Relaxed structures: I4/mmm Mn3Ga(001) on Fm-3m Pd(100)

1 cell of Mn3Ga(001) on 2 of Pd(100), with [010] along [001]; the film is strained by +2.5% and +2.5% in the plane and −2.7% along its normal. The learned potential PET-MAD placed the film on the substrate, for up to three pairs of terminations. DFT then relaxed up to 6 Å on each side of the interface, with the rest of the substrate held and the rest of the film rigid, and the same atoms of each slab alone.

The interface (4 Ga, 12 Mn and 12 Pd atoms), relaxed in r2SCAN+rVV10:
28
Lattice="2.7557 2.7557 0 -2.7557 2.7557 0 0 0 38.4" pbc="T T F"
Pd -1.376 1.379 7.265
Pd -1.376 4.134 7.265
Pd -2.755 2.756 9.185
Pd 0.001 2.756 9.185
Pd -1.377 1.379 11.116
Pd 1.379 1.379 11.116
Pd 0.001 0.002 13.052
Pd 0.001 2.758 13.051
Pd -1.376 1.381 14.998
Pd 1.379 1.38 14.998
Pd 0.001 0.003 16.989
Pd 0.001 2.759 16.997
Mn -1.377 1.381 18.774
Mn 1.379 1.381 18.774
Mn 0.001 0.003 20.652
Ga 0.001 2.759 20.674
Mn -1.377 1.381 22.426
Mn 1.379 1.381 22.426
Ga 0.001 0.003 24.206
Mn 0.001 2.759 24.206
Mn -1.377 1.381 25.976
Mn 1.379 1.381 25.976
Mn 0.001 0.003 27.746
Ga 0.001 2.759 27.746
Mn -1.377 1.381 29.516
Mn 1.379 1.381 29.516
Ga 0.001 0.003 31.286
Mn 0.001 2.759 31.286

The strained slab of I4/mmm Mn3Ga(001) alone (4 Ga and 12 Mn atoms), relaxed in r2SCAN+rVV10:
16
Lattice="2.7557 2.7557 0 -2.7557 2.7557 0 0 0 25.6" pbc="T T F"
Mn -1.377 1.384 6.561
Mn 1.379 1.384 6.561
Mn 0.001 0.006 8.365
Ga 0.001 2.762 8.468
Mn -1.377 1.384 10.159
Mn 1.379 1.384 10.159
Ga 0.001 0.006 11.915
Mn 0.001 2.762 11.915
Mn -1.377 1.384 13.685
Mn 1.379 1.384 13.685
Mn 0.001 0.006 15.455
Ga 0.001 2.762 15.455
Mn -1.377 1.384 17.225
Mn 1.379 1.384 17.225
Ga 0.001 0.006 18.994
Mn 0.001 2.762 18.994

The interface (4 Ga, 12 Mn and 12 Pd atoms), relaxed in r2SCAN+rVV10:
28
Lattice="2.7557 2.7557 0 -2.7557 2.7557 0 0 0 38.4" pbc="T T F"
Pd -1.376 1.379 7.275
Pd -1.376 4.134 7.275
Pd -2.755 2.756 9.194
Pd 0.001 2.756 9.194
Pd -1.377 1.379 11.126
Pd 1.379 1.379 11.126
Pd 0.001 0.003 13.063
Pd 0.001 2.759 13.063
Pd -1.377 1.382 15.028
Pd 1.378 1.382 15.007
Pd 0 0.005 17.02
Pd 0 2.761 17.02
Ga -1.378 1.383 18.713
Mn 1.378 1.383 18.765
Mn 0 0.006 20.535
Mn 0 2.761 20.535
Mn -1.378 1.384 22.326
Ga 1.378 1.384 22.313
Mn 0 0.006 24.082
Mn 0 2.762 24.082
Ga -1.378 1.384 25.852
Mn 1.378 1.384 25.852
Mn 0 0.006 27.622
Mn 0 2.762 27.622
Mn -1.378 1.384 29.392
Ga 1.378 1.384 29.392
Mn 0 0.006 31.162
Mn 0 2.762 31.162

The strained slab of I4/mmm Mn3Ga(001) alone (4 Ga and 12 Mn atoms), relaxed in r2SCAN+rVV10:
16
Lattice="2.7557 2.7557 0 -2.7557 2.7557 0 0 0 25.6" pbc="T T F"
Mn 1.378 1.38 6.583
Ga -1.377 1.38 6.689
Mn 0 0.003 8.371
Mn 0 2.758 8.371
Mn -1.378 1.38 10.14
Ga 1.378 1.38 10.13
Mn 0 0.003 11.915
Mn 0 2.758 11.915
Ga -1.378 1.38 13.685
Mn 1.378 1.38 13.685
Mn 0 0.003 15.455
Mn 0 2.758 15.455
Mn -1.378 1.38 17.225
Ga 1.378 1.38 17.225
Mn 0 0.003 18.994
Mn 0 2.758 18.994
